Relaxed structures from a DFT study of a Mo vacancy near the interface of h-BN on monolayer MoS2

They can include metastable forms and reference structures, such as a clean host or a free molecule. Learned potentials proposed many of the starting structures, and made any amorphous part.

A periodic cell (B252Mo51N252S104, charge +1, net moment 1 μB), relaxed in HSE06+D3(BJ):
659
Lattice="11.4385 19.8119 0 -11.4384 19.8119 0 0 0 16.3476" pbc="T T T"
S 0.399 2.917 1.529
S 2.61 5.242 1.544
S -1.486 9.234 1.541
S -4.504 9.916 1.546
S 3.946 10.659 1.524
S 0.812 11.427 1.55
S -2.293 12.226 1.545
S -5.357 12.944 1.54
S 6.128 12.928 1.542
S 3.04 13.697 1.55
S -0.051 14.468 1.545
S -3.141 15.232 1.543
S 8.316 15.197 1.545
S -6.217 15.969 1.544
S 5.234 15.968 1.545
S -9.291 16.711 1.544
S 2.152 16.737 1.546
S -0.924 17.502 1.546
S 7.432 18.239 1.544
S -4.005 18.26 1.544
S -7.083 19 1.544
S 4.349 19.012 1.545
S -10.159 19.733 1.541
S 1.277 19.781 1.545
S -1.796 20.541 1.545
S 9.632 20.497 1.544
S -4.873 21.293 1.546
S 6.545 21.281 1.545
S -7.948 22.026 1.545
S 3.476 22.061 1.545
S 0.403 22.821 1.545
S 8.736 23.509 1.53
S -2.671 23.579 1.545
S -5.74 24.331 1.549
S 5.678 24.351 1.549
S 2.601 25.104 1.546
S -0.475 25.865 1.545
S -3.543 26.625 1.543
S -6.603 27.383 1.523
S 4.799 27.392 1.544
S 1.717 28.152 1.547
S -1.365 28.915 1.546
S 3.891 30.452 1.545
S 0.824 31.204 1.545
S -2.248 31.963 1.544
S 3.018 33.491 1.544
S -0.052 34.243 1.544
S -0.925 37.28 1.543
S -3.521 6.829 1.569
S -4.446 29.678 1.556
S -0.489 5.969 1.662
S 1.406 8.254 2.053
Mo -1.365 2.453 3.08
Mo 0.858 4.644 3.079
Mo -2.274 5.428 3.08
Mo 3.167 6.991 3.08
Mo -3.151 8.704 3.081
Mo 5.22 9.354 3.08
Mo 2.226 10.257 3.08
Mo -0.991 10.964 3.081
Mo -4.049 11.691 3.081
Mo -7.104 12.418 3.08
Mo 4.377 12.428 3.08
Mo 1.269 13.2 3.081
Mo -1.823 13.982 3.08
Mo -4.901 14.711 3.08
Mo 6.558 14.699 3.08
Mo -7.974 15.452 3.08
Mo 3.476 15.469 3.08
Mo 0.393 16.236 3.08
Mo -2.689 16.999 3.08
Mo 8.754 16.971 3.08
Mo -5.765 17.742 3.08
Mo 5.672 17.741 3.08
Mo -8.842 18.481 3.08
Mo 2.593 18.511 3.08
Mo 10.957 19.237 3.08
Mo -0.48 19.275 3.08
Mo -3.556 20.031 3.08
Mo 7.869 20.01 3.08
Mo -6.633 20.772 3.08
Mo 4.788 20.785 3.08
Mo -9.71 21.496 3.08
Mo 1.72 21.555 3.08
Mo -1.354 22.314 3.08
Mo -4.426 23.067 3.08
Mo 6.983 23.053 3.08
Mo -7.503 23.801 3.08
Mo 3.92 23.836 3.08
Mo 0.843 24.596 3.08
Mo -2.231 25.356 3.08
Mo -5.293 26.117 3.08
Mo 6.124 26.133 3.08
Mo 3.04 26.883 3.08
Mo -0.042 27.644 3.08
Mo -3.118 28.402 3.08
Mo 5.201 29.18 3.08
Mo 2.141 29.935 3.08
Mo -0.932 30.694 3.08
Mo -4.004 31.464 3.08
Mo 1.264 32.979 3.08
Mo -1.808 33.738 3.08
Mo 0.391 36.016 3.08
S 1.405 8.253 4.105
S -0.49 5.968 4.497
S 0.399 2.917 4.63
S 2.61 5.241 4.615
S -3.522 6.828 4.591
S -1.487 9.234 4.621
S -4.504 9.915 4.616
S 3.946 10.659 4.638
S 0.812 11.427 4.612
S -2.293 12.226 4.617
S -5.357 12.943 4.62
S 6.128 12.928 4.618
S 3.04 13.697 4.611
S -0.05 14.468 4.616
S -3.141 15.232 4.617
S 8.316 15.197 4.615
S -6.217 15.969 4.616
S 5.234 15.968 4.615
S -9.291 16.711 4.617
S 2.152 16.737 4.614
S -0.924 17.502 4.614
S 7.432 18.239 4.616
S -4.005 18.26 4.616
S -7.083 19 4.616
S 4.349 19.012 4.615
S -10.159 19.733 4.619
S 1.277 19.781 4.615
S -1.796 20.541 4.615
S 9.632 20.497 4.616
S -4.873 21.293 4.614
S 6.545 21.281 4.615
S -7.948 22.026 4.615
S 3.476 22.061 4.615
S 0.403 22.821 4.615
S 8.736 23.509 4.629
S -2.671 23.579 4.615
S -5.74 24.331 4.611
S 5.678 24.351 4.611
S 2.601 25.104 4.614
S -0.475 25.865 4.615
S -3.543 26.625 4.617
S -6.603 27.383 4.637
S 4.799 27.392 4.616
S 1.717 28.152 4.613
S -1.365 28.915 4.614
S -4.446 29.678 4.604
S 3.891 30.452 4.615
S 0.824 31.204 4.615
S -2.248 31.963 4.616
S 3.018 33.491 4.616
S -0.052 34.243 4.616
S -0.925 37.28 4.617
B 0.117 1.215 7.88
N -0.973 2.159 7.879
B 1.751 3.102 7.886
B -0.7 3.574 7.888
N 0.662 4.046 7.891
N -1.789 4.518 7.89
B 0.934 5.461 7.913
B -1.518 5.933 7.91
N 2.295 5.934 7.919
N -0.155 6.404 7.916
N -2.606 6.876 7.913
B 2.568 7.348 7.91
B 0.115 7.82 7.919
N 3.929 7.82 7.908
B -2.334 8.292 7.919
N 1.478 8.291 7.886
B -4.786 8.763 7.891
N -0.972 8.762 7.94
N -3.424 9.234 7.898
B 4.202 9.236 7.901
B 1.75 9.709 7.91
N 5.563 9.707 7.88
B -0.702 10.178 7.925
N 3.112 10.178 7.905
B -3.151 10.65 7.892
N 0.661 10.649 7.923
B -5.603 11.122 7.881
N -1.79 11.121 7.907
B 5.837 11.123 7.88
N -4.241 11.594 7.875
B 3.385 11.595 7.897
N -6.693 12.066 7.887
B 0.933 12.065 7.904
N 4.747 12.066 7.884
B -1.518 12.537 7.9
N 2.295 12.537 7.893
B -3.969 13.01 7.899
N -0.156 13.009 7.893
B 7.47 13.01 7.899
B -6.419 13.481 7.907
N -2.607 13.481 7.902
B 5.02 13.482 7.907
N -5.057 13.953 7.921
B 2.568 13.953 7.896
N 6.381 13.954 7.92
N -7.508 14.424 7.915
B 0.116 14.425 7.89
N 3.931 14.425 7.915
B -2.335 14.897 7.924
N 1.479 14.896 7.888
N -0.973 15.368 7.905
B -7.235 15.839 7.948
B 4.203 15.84 7.948
B 1.752 16.311 7.903
N -8.325 16.782 7.936
B -0.701 16.784 7.912
N 3.114 16.782 7.935
N 0.661 17.254 7.896
N -1.791 17.726 7.942
N 9.648 17.726 7.942
B -8.052 18.197 7.945
B 3.386 18.197 7.943
B -10.504 18.669 7.898
B 0.934 18.669 7.895
N -9.142 19.14 7.909
B -1.518 19.141 7.923
N 2.296 19.14 7.906
B 9.92 19.14 7.925
N -0.157 19.612 7.887
N 11.282 19.612 7.889
N -2.608 20.084 7.935
N 8.83 20.084 7.937
B -8.869 20.554 7.901
B 2.568 20.555 7.899
N -7.508 21.026 7.918
B 0.116 21.028 7.881
N 3.93 21.026 7.915
N -9.96 21.499 7.874
B -2.335 21.498 7.907
N 1.479 21.499 7.876
B 9.103 21.498 7.906
B -4.785 21.969 7.917
N -0.973 21.971 7.885
B 6.651 21.969 7.916
B -7.236 22.441 7.9
N -3.424 22.442 7.901
B 4.201 22.442 7.901
N 8.014 22.442 7.899
N -5.875 22.914 7.895
B 1.75 22.915 7.897
N 5.563 22.914 7.894
N -8.326 23.386 7.891
B -0.7 23.387 7.906
N 3.112 23.387 7.899
B -3.15 23.857 7.898
N 0.662 23.859 7.918
B 8.286 23.857 7.888
B -5.602 24.329 7.887
N -1.789 24.33 7.916
B 5.834 24.33 7.886
B -8.053 24.801 7.903
N -4.24 24.801 7.888
B 3.383 24.802 7.92
N 7.198 24.801 7.879
N -6.692 25.274 7.891
N 4.746 25.274 7.9
B -1.516 25.745 7.948
B -3.966 26.216 7.904
B 7.47 26.217 7.892
B -6.419 26.688 7.899
N -2.605 26.688 7.937
B 5.017 26.689 7.908
N -5.057 27.16 7.893
N 6.38 27.16 7.889
N 3.928 27.632 7.939
B -2.333 28.103 7.944
B -4.784 28.575 7.893
N -3.423 29.046 7.906
B 4.2 29.047 7.923
N 5.562 29.518 7.886
N 3.111 29.99 7.937
B -3.15 30.462 7.9
N -1.789 30.933 7.916
N -4.24 31.406 7.877
B 3.384 31.405 7.908
B 0.933 31.876 7.917
B -1.517 32.349 7.903
N 2.295 32.348 7.902
N -0.156 32.82 7.897
N -2.607 33.293 7.901
B 2.568 33.764 7.898
B 0.116 34.236 7.891
B -2.335 34.709 7.922
N 1.479 34.707 7.889
N -0.973 35.18 7.903
B 1.752 36.122 7.904
B -0.701 36.595 7.912
N 0.662 37.066 7.897
B -4.785 15.368 7.962
B 6.653 15.369 7.96
N -3.424 15.84 7.965
N 8.015 15.84 7.962
N -5.874 16.311 7.985
N 5.564 16.311 7.984
B -3.152 17.255 7.975
B 8.286 17.255 7.974
B -5.602 17.725 7.996
B 5.836 17.726 7.996
N -4.241 18.198 8
N 7.197 18.198 8
N -6.691 18.668 7.981
N 4.747 18.669 7.979
B -3.969 19.612 7.969
B 7.469 19.612 7.971
B -6.419 20.083 7.956
B 5.018 20.083 7.955
N -5.058 20.555 7.957
N 6.38 20.555 7.957
B 0.934 25.274 7.959
N 2.295 25.746 7.961
N -0.155 26.217 7.984
B 2.567 27.161 7.972
B 0.117 27.631 7.995
N 1.478 28.103 7.999
N -0.972 28.574 7.98
B 1.75 29.518 7.97
B -0.7 29.989 7.955
N 0.661 30.461 7.957
N 0.116 1.216 11.254
B -0.973 2.159 11.254
N 1.75 3.102 11.254
N -0.701 3.574 11.253
B 0.661 4.045 11.253
B -1.79 4.518 11.253
N 0.934 5.461 11.253
N -1.518 5.933 11.254
B 2.295 5.932 11.254
B -0.156 6.404 11.254
B -2.607 6.876 11.254
N 2.568 7.348 11.254
N 0.117 7.819 11.254
B 3.93 7.82 11.254
N -2.335 8.291 11.254
B 1.478 8.291 11.254
N -4.786 8.763 11.254
B -0.973 8.763 11.254
B -3.424 9.235 11.254
N 4.202 9.235 11.254
N 1.751 9.706 11.255
B 5.564 9.706 11.254
N -0.701 10.178 11.255
B 3.112 10.178 11.255
N -3.152 10.65 11.255
B 0.661 10.65 11.255
N -5.603 11.122 11.254
B -1.79 11.122 11.255
N 5.836 11.121 11.254
B -4.241 11.593 11.254
N 3.385 11.593 11.255
B -6.692 12.065 11.254
N 0.933 12.065 11.255
B 4.746 12.065 11.254
N -1.518 12.537 11.255
B 2.295 12.537 11.255
N -3.969 13.008 11.254
B -0.156 13.009 11.255
N 7.47 13.008 11.254
N -6.42 13.48 11.254
B -2.607 13.48 11.254
N 5.019 13.48 11.254
B -5.058 13.952 11.254
N 2.567 13.952 11.254
B 6.381 13.952 11.254
B -7.509 14.424 11.254
N 0.116 14.423 11.254
B 3.929 14.424 11.254
N -2.335 14.895 11.254
B 1.478 14.895 11.254
N -4.786 15.367 11.254
B -0.973 15.367 11.254
N 6.653 15.367 11.254
N -7.237 15.839 11.254
B -3.424 15.839 11.254
N 4.201 15.838 11.254
B 8.014 15.838 11.254
B -5.875 16.31 11.254
N 1.75 16.31 11.254
B 5.563 16.31 11.254
B -8.326 16.782 11.254
N -0.701 16.782 11.254
B 3.112 16.782 11.254
N -3.152 17.254 11.254
B 0.661 17.254 11.254
N 8.287 17.253 11.254
N -5.603 17.726 11.254
B -1.79 17.726 11.254
N 5.836 17.725 11.254
B 9.649 17.725 11.254
N -8.054 18.197 11.254
B -4.241 18.197 11.254
N 3.384 18.197 11.254
B 7.197 18.197 11.254
N -10.505 18.669 11.254
B -6.692 18.669 11.254
N 0.933 18.669 11.254
B 4.746 18.669 11.254
B -9.143 19.14 11.254
N -1.517 19.141 11.254
B 2.295 19.14 11.254
N 9.921 19.141 11.254
N -3.969 19.613 11.254
B -0.156 19.612 11.254
N 7.47 19.612 11.254
B 11.282 19.612 11.254
N -6.42 20.084 11.254
B -2.607 20.084 11.254
N 5.019 20.084 11.254
B 8.831 20.084 11.254
N -8.871 20.556 11.254
B -5.058 20.556 11.254
N 2.568 20.556 11.254
B 6.38 20.556 11.254
B -7.509 21.027 11.254
N 0.117 21.028 11.254
B 3.929 21.027 11.254
B -9.96 21.499 11.254
N -2.335 21.5 11.254
B 1.478 21.499 11.254
N 9.104 21.499 11.254
N -4.786 21.971 11.254
B -0.973 21.971 11.254
N 6.653 21.971 11.254
N -7.237 22.443 11.254
B -3.424 22.443 11.254
N 4.202 22.443 11.254
B 8.014 22.443 11.254
B -5.875 22.914 11.254
N 1.751 22.914 11.254
B 5.563 22.914 11.254
B -8.326 23.386 11.253
N -0.7 23.386 11.254
B 3.112 23.386 11.254
N -3.152 23.858 11.254
B 0.661 23.858 11.254
N 8.287 23.858 11.254
N -5.603 24.33 11.254
B -1.79 24.33 11.254
N 5.836 24.329 11.254
N -8.054 24.801 11.253
B -4.241 24.801 11.254
N 3.385 24.801 11.254
B 7.197 24.801 11.254
B -6.692 25.273 11.254
N 0.934 25.273 11.254
B 4.746 25.273 11.254
N -1.518 25.745 11.254
B 2.295 25.745 11.254
N -3.969 26.216 11.254
B -0.156 26.216 11.254
N 7.47 26.216 11.254
N -6.42 26.688 11.254
B -2.607 26.688 11.254
N 5.019 26.688 11.254
B -5.058 27.16 11.254
N 2.568 27.16 11.254
B 6.38 27.16 11.254
N 0.117 27.631 11.254
B 3.929 27.632 11.254
N -2.335 28.103 11.254
B 1.478 28.103 11.254
N -4.786 28.575 11.254
B -0.973 28.575 11.254
B -3.424 29.047 11.254
N 4.202 29.047 11.254
N 1.751 29.519 11.254
B 5.563 29.518 11.254
N -0.7 29.99 11.254
B 3.112 29.99 11.254
N -3.152 30.462 11.254
B 0.661 30.462 11.254
B -1.79 30.933 11.254
B -4.241 31.405 11.254
N 3.385 31.405 11.254
N 0.934 31.877 11.254
N -1.517 32.349 11.254
B 2.295 32.349 11.254
B -0.156 32.82 11.254
B -2.607 33.292 11.254
N 2.568 33.764 11.254
N 0.117 34.235 11.254
N -2.334 34.707 11.254
B 1.478 34.707 11.254
B -0.973 35.179 11.254
N 1.75 36.122 11.254
N -0.7 36.594 11.254
B 0.661 37.065 11.254
B -4.785 15.368 14.546
B 6.653 15.369 14.547
N -3.424 15.84 14.543
N 8.015 15.84 14.545
N -5.874 16.311 14.523
N 5.564 16.311 14.524
B -3.152 17.255 14.533
B 8.286 17.255 14.534
B -5.602 17.725 14.511
B 5.836 17.726 14.512
N -4.241 18.197 14.508
N 7.197 18.198 14.508
N -6.691 18.668 14.527
N 4.747 18.668 14.529
B -3.969 19.612 14.538
B 7.469 19.612 14.537
B 0.934 25.274 14.549
N 2.295 25.746 14.547
N -0.155 26.217 14.524
B 2.567 27.161 14.536
B 0.117 27.631 14.512
N 1.478 28.103 14.509
N -0.972 28.574 14.528
B 1.75 29.518 14.538
B 0.117 1.215 14.627
N -0.973 2.159 14.628
B 1.752 3.102 14.62
B -0.7 3.574 14.618
N 0.662 4.047 14.614
N -1.789 4.518 14.615
B 0.934 5.461 14.593
B -1.518 5.933 14.596
N 2.295 5.934 14.587
N -0.155 6.405 14.591
N -2.606 6.876 14.594
B 2.568 7.348 14.598
B 0.114 7.82 14.589
N 3.929 7.82 14.6
B -2.334 8.292 14.59
N 1.478 8.292 14.622
B -4.786 8.763 14.618
N -0.972 8.762 14.569
N -3.424 9.234 14.612
B 4.202 9.236 14.608
B 1.75 9.709 14.599
N 5.563 9.707 14.628
B -0.702 10.178 14.585
N 3.112 10.179 14.604
B -3.151 10.65 14.618
N 0.66 10.649 14.587
B -5.603 11.122 14.627
N -1.79 11.122 14.603
B 5.837 11.123 14.629
N -4.241 11.594 14.634
B 3.385 11.595 14.614
N -6.692 12.065 14.621
B 0.933 12.066 14.607
N 4.747 12.066 14.626
B -1.518 12.537 14.61
N 2.295 12.537 14.617
B -3.969 13.01 14.609
N -0.156 13.009 14.617
B 7.471 13.01 14.609
B -6.419 13.481 14.6
N -2.607 13.482 14.606
B 5.02 13.482 14.601
N -5.057 13.953 14.587
B 2.568 13.953 14.613
N 6.381 13.954 14.588
N -7.508 14.424 14.592
B 0.116 14.425 14.619
N 3.931 14.425 14.593
B -2.335 14.897 14.584
N 1.479 14.896 14.621
N -0.973 15.368 14.603
B -7.235 15.839 14.56
B 4.203 15.84 14.56
B 1.752 16.311 14.605
N -8.324 16.782 14.572
B -0.701 16.783 14.595
N 3.114 16.782 14.573
N 0.662 17.254 14.612
N -1.791 17.726 14.566
N 9.648 17.726 14.566
B -8.052 18.196 14.563
B 3.386 18.197 14.565
B -10.504 18.668 14.61
B 0.934 18.669 14.613
N -9.142 19.14 14.599
B -1.518 19.141 14.585
N 2.296 19.14 14.602
B 9.92 19.14 14.583
N -0.156 19.612 14.621
N 11.282 19.612 14.618
B -6.419 20.082 14.552
N -2.608 20.084 14.572
B 5.018 20.083 14.553
N 8.83 20.084 14.57
B -8.869 20.554 14.607
N -5.058 20.555 14.551
B 2.568 20.555 14.609
N 6.38 20.555 14.551
N -7.508 21.026 14.59
B 0.116 21.028 14.627
N 3.93 21.026 14.592
N -9.959 21.499 14.633
B -2.335 21.498 14.601
N 1.479 21.499 14.632
B 9.103 21.498 14.602
B -4.785 21.969 14.591
N -0.973 21.971 14.623
B 6.652 21.969 14.592
B -7.236 22.441 14.607
N -3.424 22.442 14.606
B 4.201 22.442 14.607
N 8.014 22.442 14.609
N -5.875 22.914 14.613
B 1.751 22.915 14.611
N 5.563 22.914 14.614
N -8.326 23.386 14.615
B -0.7 23.387 14.602
N 3.112 23.387 14.609
B -3.15 23.857 14.609
N 0.662 23.859 14.59
B 8.286 23.857 14.618
B -5.602 24.329 14.62
N -1.789 24.33 14.592
B 5.835 24.329 14.622
B -8.053 24.801 14.603
N -4.24 24.801 14.62
B 3.384 24.802 14.588
N 7.198 24.801 14.628
N -6.692 25.274 14.615
N 4.746 25.274 14.608
B -1.516 25.745 14.559
B -3.966 26.216 14.604
B 7.47 26.217 14.615
B -6.419 26.689 14.608
N -2.605 26.688 14.571
B 5.018 26.689 14.6
N -5.057 27.16 14.614
N 6.38 27.16 14.618
N 3.928 27.632 14.569
B -2.333 28.103 14.564
B -4.784 28.575 14.615
N -3.423 29.046 14.602
B 4.2 29.047 14.585
N 5.562 29.518 14.622
B -0.7 29.989 14.553
N 3.111 29.99 14.571
B -3.15 30.462 14.608
N 0.661 30.461 14.551
N -1.789 30.933 14.591
N -4.24 31.406 14.631
B 3.384 31.405 14.6
B 0.933 31.876 14.591
B -1.517 32.348 14.605
N 2.295 32.348 14.605
N -0.156 32.82 14.611
N -2.606 33.293 14.607
B 2.569 33.764 14.61
B 0.117 34.236 14.617
B -2.335 34.709 14.586
N 1.479 34.707 14.619
N -0.973 35.18 14.604
B 1.752 36.122 14.604
B -0.701 36.595 14.595
N 0.662 37.066 14.611
